Relaxed structures: amorphous B48N39C8H5 at 3.013 g/cm³

A learned potential made each cell by melting and quenching, and DFT then relaxed it at 0 K.

A cell of the glass, at a fixed density (B49C8H5N40), relaxed in r2SCAN+rVV10:
102
Lattice="8.6909 0 0 0 8.6909 0 0 0 8.6909" pbc="T T T"
B 1.047 4.597 0.172
B 4.603 8.593 0.179
B 7.253 4.965 0.532
B 7.12 7.9 0.492
H 7.378 1.466 0.563
C 4.363 7.023 0.585
B 0.71 7.054 0.652
H 0.358 1.029 1.006
B 2.853 6.716 1.043
B 2.526 0.622 1.336
N 4.185 0.783 1.438
N 5.692 2.94 1.399
C 1.924 7.854 1.548
B 6.806 1.919 1.595
N 3.354 3.326 1.56
N 6.843 7.227 1.822
B 4.376 2.264 1.858
N 1.066 4.096 1.876
B 3.779 4.689 1.936
B 2.022 2.996 1.959
N 7.431 4.723 1.959
B 8.04 6.191 2.009
B 5.232 6.809 1.963
B 0.386 1.252 2.163
N 2.825 5.701 2.161
N 1.853 1.639 2.417
N 8.042 2.378 2.354
B 6.08 4.11 2.362
N 5.055 5.184 2.41
B 8.455 3.793 2.534
B 0.903 7.562 2.616
B 4.914 0.545 2.742
N 6.394 0.905 2.68
B 1.568 5.234 2.715
B 7.103 8.273 2.988
N 8.681 8.671 2.985
N 0.44 6.226 3.155
N 4.771 7.779 3.152
N 4.23 1.831 3.386
B 7.132 2.032 3.531
N 6.241 3.308 3.726
B 3.371 7.639 3.723
B 2.652 1.464 3.802
B 3.137 6.05 3.781
B 4.642 5.289 3.954
N 8.477 4.089 4.154
N 2.057 5.01 4.232
N 2.633 0.022 4.317
C 4.938 2.777 4.292
B 5.891 7.494 4.279
B 8.504 0.227 4.417
N 4.136 3.944 4.444
B 0.64 5.3 4.521
N 5.983 5.86 4.549
B 6.975 4.376 4.586
N 8.042 1.59 4.663
B 2.75 3.781 4.659
C 2.001 2.448 4.932
B 0.422 2.814 4.935
B 1.881 7.976 5.339
N 0.405 7.978 5.383
N 5.258 2.17 5.46
C 5.218 8.146 5.692
B 4.725 0.882 5.773
B 6.066 5.695 6.05
B 8.416 6.896 6.002
B 7.658 1.959 6.071
N 6.794 4.364 6.108
B 2.299 1.58 6.214
N 0.452 5.623 6.151
B 4.06 7.101 6.241
B 6.308 2.833 6.335
N 2.588 7.118 6.299
N 0.073 3.062 6.423
N 3.58 1.038 6.622
N 7.062 6.841 6.62
B 8.212 4.429 6.743
H 2.633 4.812 6.652
N 4.68 5.858 6.811
B 6.413 8.241 6.829
N 7.573 0.749 6.966
B 1.771 6.096 7.017
B 3.791 4.672 7.064
B 1.001 2.608 7.402
C 1.393 1.149 7.514
H 7.325 6.465 7.53
B 0.097 0.288 7.669
N 6.152 2.541 7.776
C 3.629 0.657 7.881
N 4.062 3.687 7.988
B 6.689 1.288 8.121
N 1.676 3.442 8.279
N 8.294 4.475 8.331
B 5.002 6.003 8.337
N 6.065 8.589 8.402
H 8.017 3.479 8.459
N 1.609 5.987 8.529
C 2.506 1.182 8.562
B 2.968 2.908 8.637
B 5.473 3.518 8.575
N 8.438 7.909 8.613
N 5.981 5.038 8.653

A cell of the glass, at a fixed density (B49C8H5N40), relaxed in r2SCAN+rVV10:
102
Lattice="8.6909 0 0 0 8.6909 0 0 0 8.6909" pbc="T T T"
B 5.666 5.437 0.177
N 1.481 5.6 0.415
B 3.739 3.975 0.611
N 6.445 6.641 0.647
N 8.522 7.441 0.627
N 7.268 0.85 0.743
B 1.26 7.104 0.691
B 5.372 7.617 0.806
B 8.659 0.267 0.883
B 6.118 3.409 1.241
C 5.013 4.549 1.165
B 4.299 1.171 1.322
H 3.349 6.6 1.316
B 2.049 2.228 1.408
H 0.048 2.649 1.451
B 7.702 6.525 1.544
N 2.781 3.6 1.638
B 2 4.972 1.726
H 1.69 7.463 1.746
N 5.129 8.616 1.831
B 6.515 1.052 1.919
N 5.463 2.174 1.898
B 8.187 4.894 1.989
N 0.715 2.27 2.126
N 3.165 5.949 2.076
N 2.985 1.227 2.153
N 7.203 3.898 2.229
B 4.446 5.176 2.432
B 0.241 0.811 2.467
N 0.842 4.721 2.738
B 2.466 0.102 3.012
B 3.438 3.552 3.032
N 7.477 0.819 3.145
H 0.218 7.17 3.089
C 7.859 6.86 3.182
B 4.995 2.511 3.288
B 0.851 3.161 3.295
B 4.782 8.571 3.319
N 1.196 0.251 3.505
B 3.332 1.939 3.472
B 3.345 6.502 3.454
B 7.096 3.566 3.584
B 7.116 8.14 3.592
N 4.788 5.835 3.711
N 3.484 7.983 3.726
N 4.581 1.283 3.983
N 2.293 2.972 3.956
B 1.139 5.429 4.02
B 4.527 4.425 4.209
N 8.333 3.017 4.251
N 5.779 3.458 4.273
N 2.346 5.943 4.307
N 5.842 8.05 4.302
B 7.753 1.482 4.533
B 7.712 6.01 4.497
B 5.444 6.631 4.811
B 1.022 0.092 4.922
B 5.428 0.683 5.096
N 0.197 5.329 5.135
B 2.43 3.41 5.343
N 6.638 5.96 5.335
B 3.445 8.031 5.443
N 8.519 0.597 5.453
N 6.574 1.509 5.494
N 3.636 4.324 5.528
B 8.638 3.735 5.559
B 3 5.712 5.597
N 2.023 8.136 5.703
B 6.075 2.87 5.764
N 4.151 6.737 5.802
N 1.328 3.219 6.201
N 4.581 0.34 6.267
N 7.313 3.722 6.351
B 0.478 6.152 6.449
B 7.477 0.76 6.556
B 6.813 5.206 6.619
N 4.867 2.736 6.696
C 1.476 7.335 6.74
N 2.05 5.916 6.753
B 4.355 4.103 6.94
B 4.325 1.547 7.127
B 4.663 6.506 7.176
B 5.461 8.239 7.224
N 6.851 8.196 7.22
C 5.447 5.228 7.391
H 0.487 0.952 7.456
N 8.061 5.873 7.495
B 1.485 3.039 7.658
B 7.644 3.247 7.71
N 3.21 4.154 7.986
B 2.333 5.255 7.971
B 1.86 8.181 8.027
B 7.528 7.16 8.18
B 7.108 1.674 8.33
N 0.26 3.653 8.306
C 4.435 7.57 8.285
C 3.275 8.431 8.283
C 1.014 0.743 8.384
N 3.618 1.176 8.478
C 1.997 1.847 8.587
N 6.586 2.972 8.6
B 0.145 5.034 8.559

A cell of the glass, at a fixed density (B49C9H5N40), relaxed in r2SCAN+rVV10:
103
Lattice="8.72 0 0 0 8.72 0 0 0 8.72" pbc="T T T"
C 4.423 1.629 0.102
B 6.173 2.014 0.072
C 1.805 4.182 0.141
N 5.576 4.529 0.544
H 2.469 6.457 0.521
H 4.139 7.016 0.518
B 0.469 8.011 0.513
N 8.128 4.111 0.588
H 6.883 6.516 0.629
C 3.128 7.358 0.616
B 5.424 0.542 0.743
B 0.536 5.146 0.731
N 7.984 0.119 0.758
B 2.942 5.009 0.985
N 0.787 1.942 1.099
B 3.516 2.369 1.081
C 1.991 2.964 1.142
B 6.789 4.202 1.3
N 6.71 2.628 1.387
B 8.293 2.871 1.504
B 4.544 4.781 1.454
N 1.22 8.152 1.874
B 2.735 7.746 2.091
B 7.437 0.083 2.221
N 5.96 0.566 2.208
N 0.702 5.598 2.224
B 0.927 0.914 2.408
N 4.185 2.462 2.409
B 5.775 2.096 2.451
B 2.19 5.324 2.524
N 7.653 7.364 2.525
B 0.369 7.079 2.611
N 3.666 0.026 2.682
N 7.025 4.986 2.705
B 5.006 8.312 2.74
B 1.567 3.047 2.813
B 6.661 6.464 2.774
B 3.288 1.342 2.89
N 0.004 3.275 2.914
N 4.7 4.701 3.046
N 5.348 6.977 3.03
B 8.494 4.761 3.117
N 2.875 6.539 3.143
N 1.954 1.644 3.189
N 8.328 0.909 3.255
B 3.765 3.585 3.504
N 2.315 4.144 3.509
B 4.313 6.082 3.574
N 6.299 2.716 3.701
B 6.09 4.306 3.697
B 7.849 2.339 3.835
N 0.774 7.426 4.061
B 2.228 7.262 4.254
B 0.004 0.039 4.457
N 0.103 5.028 4.621
B 5.314 2.215 4.727
N 4.068 2.86 4.765
B 1.674 4.543 4.85
H 7.685 8.346 4.928
B 0.429 6.409 5.041
N 6.337 4.681 5.198
N 4.217 6.008 5.204
N 2.916 8.045 5.241
N 8.008 2.633 5.363
N 5.835 1.188 5.531
N 0.878 0.741 5.612
B 7.782 4.252 5.559
B 2.778 5.786 5.647
B 4.285 7.574 5.611
B 2.37 0.572 5.721
C 5.477 8.541 5.818
N 1.772 3.437 5.913
B 5.077 4.919 5.875
B 0.595 2.243 5.982
B 3.329 2.905 6.096
B 6.969 1.748 6.284
N 0.365 6.985 6.395
B 6.659 7.953 6.518
N 3.093 1.478 6.59
B 0.306 8.6 6.765
N 7.547 0.373 7.026
C 4.236 4.056 7.049
N 8.381 4.602 6.962
H 4.132 7.248 7.029
N 2.491 5.88 7.074
B 1.161 3.789 7.291
B 8.17 6.076 7.324
N 6.813 6.647 7.265
B 4.732 8.337 7.259
B 1.296 6.464 7.421
N 0.405 2.454 7.526
N 6.611 2.831 7.583
C 3.737 0.812 7.695
B 3.101 4.778 7.846
B 7.931 3.52 7.909
B 5.378 3.69 7.988
N 1.207 0.053 8.082
B 2.712 8.514 8.339
B 7.011 0.397 8.476
B 0.729 1.438 8.486
C 6.387 6.963 8.509
N 0.398 6.423 8.598
C 5.578 8.06 8.551

A cell of the glass, at a fixed density (B51C8H6N41), relaxed in r2SCAN+rVV10:
106
Lattice="8.7791 0 0 0 8.7791 0 0 0 8.7791" pbc="T T T"
N 0.234 0.027 0.105
N 2.56 0.735 0.223
B 6.438 0.71 0.199
N 4.956 1.271 0.229
B 1.652 8.389 0.178
B 3.506 6.207 0.267
N 6.509 5.444 0.586
N 4.233 7.652 0.564
C 8.65 6.183 0.762
H 5.206 7.633 0.804
B 0.544 2.971 0.915
B 5.371 4.403 0.866
B 7.006 6.861 0.904
C 2.124 7.082 0.863
N 7.857 3.387 1.003
B 2.985 3.606 1.121
N 3.9 5 1.246
B 8.636 0.703 1.361
N 1.573 3.912 1.395
B 7.714 4.967 1.382
C 0.92 6.611 1.505
N 7.192 0.97 1.557
B 2.366 1.235 1.693
B 4.727 1.81 1.659
B 3.318 7.729 1.768
N 5.62 3.144 1.902
N 0.856 1.483 2.048
B 7.066 2.561 1.991
N 3.345 2.26 2.088
N 6.758 7.381 2.228
H 2.9 0.086 2.312
H 5.032 0.922 2.388
H 5.101 7.122 2.546
B 6.781 8.752 2.646
B 1.489 4.383 2.714
B 3.743 5.557 2.685
N 7.625 5.17 2.839
N 4.119 7.056 2.859
B 1.185 6.676 3.041
B 5.136 3.5 3.232
N 2.168 5.592 3.318
B 7.069 6.407 3.26
B 0.369 2.18 3.41
N 7.597 2.571 3.373
N 4.566 4.73 3.537
N 0.811 3.638 3.693
B 7.954 4.113 3.785
N 6.482 0.325 3.941
B 3.672 1.819 3.893
N 0.746 7.719 3.932
B 1.598 0.07 4.224
N 5.135 2.448 4.221
B 6.575 1.776 4.275
C 4.193 7.585 4.287
B 3.306 0.132 4.466
N 0.852 1.297 4.565
N 6.676 6.753 4.586
B 5.808 7.994 4.748
N 2.952 2.768 4.871
B 4.443 5.146 4.861
B 2.244 5.516 4.935
B 1.715 3.805 4.956
N 7.469 4.512 5.116
N 3.838 6.365 5.138
B 4.382 2.863 5.517
B 6.891 5.753 5.509
B 1.797 2.047 5.596
H 5.871 4.07 5.583
B 0.821 7.66 5.555
B 8.633 1.509 5.734
N 7.139 1.968 5.656
H 7.726 8.555 5.815
N 4.888 4.24 5.904
C 0.607 3.022 6.032
B 7.843 3.449 6.012
C 1.678 6.562 6.049
N 5.75 8.442 6.319
C 8.616 8.626 6.44
B 3.358 6.727 6.536
B 3.628 0.874 6.555
B 6.2 1.309 6.624
N 2.296 1.325 6.747
N 4.75 1.936 6.661
B 4.187 8.202 6.754
N 6.287 5.951 6.916
B 5.105 4.887 7.25
B 1.023 5.918 7.249
B 6.151 7.433 7.256
B 0.528 3.559 7.452
N 7.793 3.969 7.464
N 1.497 4.641 7.629
N 3.747 5.583 7.632
B 2.814 4.39 7.757
B 8.624 1.193 7.863
B 7.353 5.392 7.859
B 8.234 7.891 7.905
N 7.105 1.58 7.963
B 2.172 1.912 8.068
B 4.607 2.522 8.079
C 8.603 6.373 8.055
N 0.757 2.352 8.348
N 5.518 3.702 8.291
N 3.192 3.08 8.402
B 7.04 3.128 8.375
N 6.728 7.945 8.53
B 3.951 0.199 8.567

A cell of the glass, at a fixed density (B49C8H5N40), relaxed in r2SCAN+rVV10:
102
Lattice="8.6909 0 0 0 8.6909 0 0 0 8.6909" pbc="T T T"
B 2.543 3.03 0.033
B 5.295 1.829 0.226
B 7.037 7.55 0.31
N 2.566 1.594 0.369
B 1.776 5.379 0.413
H 5.747 5.564 0.378
N 4.24 8.198 0.377
N 4.967 3.203 0.469
N 1.698 3.961 0.677
B 7.455 4.589 0.824
B 0.737 8.588 0.947
N 6.164 5.205 1.264
N 2.516 6.151 1.416
B 5.308 3.999 1.549
B 0.792 3.41 1.608
H 4.107 4.644 1.562
B 2.046 1.033 1.695
B 0.267 1.276 1.821
N 8.137 3.821 1.805
C 7.055 7.558 1.932
B 4.295 8.235 1.921
B 6.642 0.421 2.049
N 0.692 7.58 2.053
N 5.253 0.679 2.324
N 7.626 1.441 2.278
B 3.585 5.465 2.278
B 6.133 6.283 2.317
B 2.076 7.225 2.415
N 2.899 8.596 2.42
C 1.372 2.293 2.509
N 4.648 6.701 2.639
B 7.315 2.862 2.69
N 5.717 3.221 2.738
C 8.282 7.43 2.697
B 4.929 1.916 2.961
H 0.181 4.906 3.099
B 2.567 2.962 3.527
N 3.03 4.471 3.489
H 5.763 8.595 3.706
B 2.983 0.481 3.825
N 3.657 1.906 3.809
N 6.531 5.557 3.794
N 2.155 6.682 3.89
C 1.147 2.587 4.045
B 6.127 4.048 4.023
N 0.387 4.998 4.102
B 5.476 6.592 4.134
N 8.347 7.265 4.126
N 7.423 3.231 4.205
B 1.89 5.245 4.252
N 1.578 0.246 4.417
H 5.761 1.72 4.361
B 0.606 1.259 4.522
B 3.447 6.982 4.523
N 5.984 8.036 4.529
B 7.881 5.853 4.608
B 1.083 7.5 4.623
B 0.211 3.646 4.69
N 7.979 0.925 4.906
B 4.699 2.159 4.922
B 3.853 4.7 4.89
N 3.644 8.296 4.981
B 7.279 2.133 5.113
N 5.002 3.644 5.118
N 4.429 6.074 5.059
B 7.446 8.209 5.052
N 2.5 4.968 5.656
B 5.048 8.43 5.666
B 2.291 8.607 5.723
N 7.694 5.835 6.144
N 1.413 7.391 6.117
N 4.853 1.217 6.169
C 0.59 3.633 6.319
N 6.954 2.602 6.471
B 5.733 3.649 6.471
B 2.114 3.831 6.507
B 7.229 7.368 6.523
N 2.524 0.992 6.669
B 2.239 6.144 6.687
B 4.704 6.291 6.702
N 5.601 7.546 6.81
B 8.472 2.547 6.976
C 3.763 1.081 7.08
B 5.976 1.741 7.12
B 0.099 4.95 7.145
B 6.823 5.146 7.182
C 5.363 4.984 7.273
N 3.41 6.653 7.355
N 3.121 3.486 7.476
B 0.758 7.316 7.588
N 0.25 1.46 7.704
B 4.585 3.732 7.815
N 1.173 5.834 7.806
N 7.999 7.677 7.822
B 1.655 0.954 7.9
N 7.752 4.717 8.178
B 5.624 8.051 8.295
B 8.014 0.537 8.376
C 6.417 0.877 8.387
B 3.112 7.477 8.461
N 1.649 8.18 8.464
B 3.934 0.975 8.617

A cell of the glass, at a fixed density (B49C8H5N40), relaxed in r2SCAN+rVV10:
102
Lattice="8.6909 0 0 0 8.6909 0 0 0 8.6909" pbc="T T T"
B 0.233 6.12 0.146
B 5.423 0.757 0.163
N 3.709 6.611 0.171
B 4.51 5.393 0.256
N 7.371 6.077 0.352
N 3.904 0.446 0.508
B 5.983 2.455 0.499
N 7.236 3.298 0.489
B 7.154 7.691 0.625
B 4.602 7.728 0.765
B 2.169 3.762 0.926
N 1.083 7.131 0.912
B 1.158 1.41 1.07
N 3.624 3.011 1.091
B 8.316 2.424 1.245
N 5.361 4.922 1.309
B 6.866 4.9 1.258
B 2.505 6.512 1.382
N 5.701 1.46 1.509
B 4.045 1.517 1.605
N 1.138 2.847 1.564
N 2.315 5.03 1.742
B 4.574 3.877 1.929
N 7.555 8.275 1.852
H 0.044 4.583 2.048
B 0.31 7.883 2.054
N 1.147 0.463 2.307
B 6.803 0.786 2.45
B 4.682 7.119 2.393
N 7.827 4.661 2.522
N 7.845 1.97 2.635
H 6.711 6.837 2.805
C 3.168 7.199 2.775
N 3.488 1.337 2.921
B 1.302 2.693 3.02
B 2.709 0.111 3.218
C 0.437 1.383 3.232
N 4.835 3.366 3.161
B 2.3 4.893 3.175
N 0.292 6.923 3.316
B 8.02 5.798 3.447
C 5.789 6.623 3.398
B 7.395 3.207 3.59
N 6.267 0.52 3.821
B 3.999 2.355 3.771
N 1.703 3.735 3.833
C 2.803 6.178 3.941
C 5.956 3.703 4.02
B 5.574 7.978 4.148
B 6.015 5.313 4.407
B 1.401 6.645 4.389
N 0.151 0.691 4.473
B 8.683 7.859 4.506
N 2.491 0.241 4.717
B 7.356 0.245 4.776
N 7.56 5.541 4.814
N 8.118 3.033 4.999
B 0.99 3.525 5.14
N 4.1 2.667 5.201
B 3.625 5.748 5.206
B 1.41 0.941 5.385
B 5.453 3.111 5.366
N 4.755 7.962 5.358
B 8.366 4.456 5.616
N 5.058 5.471 5.6
B 7.825 6.813 5.581
B 3.46 8.456 5.6
C 0.717 7.039 5.679
H 5.918 0.707 5.984
N 1.769 2.378 6.011
B 7.509 2.105 6.149
N 6.927 0.653 6.171
H 1.873 5.89 6.246
C 3.185 2.806 6.268
B 5.203 6.888 6.323
H 1.002 0.37 6.461
N 2.851 5.654 6.471
N 6.176 2.904 6.68
N 6.807 6.94 6.658
B 1.43 7.807 6.859
B 5.392 4.952 7.014
N 2.937 8.175 6.995
B 2.969 4.275 7.08
N 8.067 4.631 7.136
B 6.98 8.232 7.326
N 3.797 2.007 7.412
N 8.422 2.208 7.379
B 1.238 2.491 7.438
B 3.67 6.866 7.359
B 5.334 2.052 7.623
B 6.908 5.68 7.572
B 7.523 3.37 7.7
N 4.268 4.402 7.855
B 3.035 0.714 8.007
N 1.738 3.873 8.038
B 0.62 4.842 7.979
C 0.661 7.475 8.176
N 8.213 8.381 8.2
B 0.018 1.094 8.403
N 1.631 1.28 8.368
B 4.31 3.06 8.494
N 5.945 8.136 8.575
